Relaxed crystal structures

MnNiRuSn (F-43m), relaxed in r2SCAN:
{"group": "F-43m", "cell": {"a": 6.149}, "sites": [["Mn", "4a", 0, 0, 0], ["Sn", "4b", 0.5, 0.5, 0.5], ["Ni", "4c", 0.25, 0.25, 0.25], ["Ru", "4d", 0.75, 0.75, 0.75]]}

Mn2Ni2GeAs (P-4m2), relaxed in r2SCAN:
{"group": "P-4m2", "cell": {"a": 3.948, "c": 5.597}, "sites": [["Ge", "1a", 0, 0, 0], ["As", "1c", 0.5, 0.5, 0.5], ["Mn", "1b", 0.5, 0.5, 0], ["Mn", "1d", 0, 0, 0.5], ["Ni", "2g", 0, 0.5, 0.2529]]}

Mn2Ni2AsP (P-4m2), relaxed in r2SCAN:
{"group": "P-4m2", "cell": {"a": 3.908, "c": 5.524}, "sites": [["P", "1a", 0, 0, 0], ["As", "1c", 0.5, 0.5, 0.5], ["Mn", "1b", 0.5, 0.5, 0], ["Mn", "1d", 0, 0, 0.5], ["Ni", "2g", 0, 0.5, 0.2387]]}

MnFeCoNi (P4mm), relaxed in r2SCAN:
{"group": "P4mm", "cell": {"a": 2.88, "c": 5.75}, "sites": [["Mn", "1a", 0, 0, 0], ["Ni", "1b", 0.5, 0.5, 0.261], ["Fe", "1a", 0, 0, 0.507], ["Co", "1b", 0.5, 0.5, 0.7385]]}

Mn4Ni4As3P (P-43m), relaxed in r2SCAN:
{"group": "P-43m", "cell": {"a": 5.567}, "sites": [["P", "1a", 0, 0, 0], ["As", "3c", 0, 0.5, 0.5], ["Mn", "1b", 0.5, 0.5, 0.5], ["Mn", "3d", 0.5, 0, 0], ["Ni", "4e", 0.244, 0.244, 0.244]]}
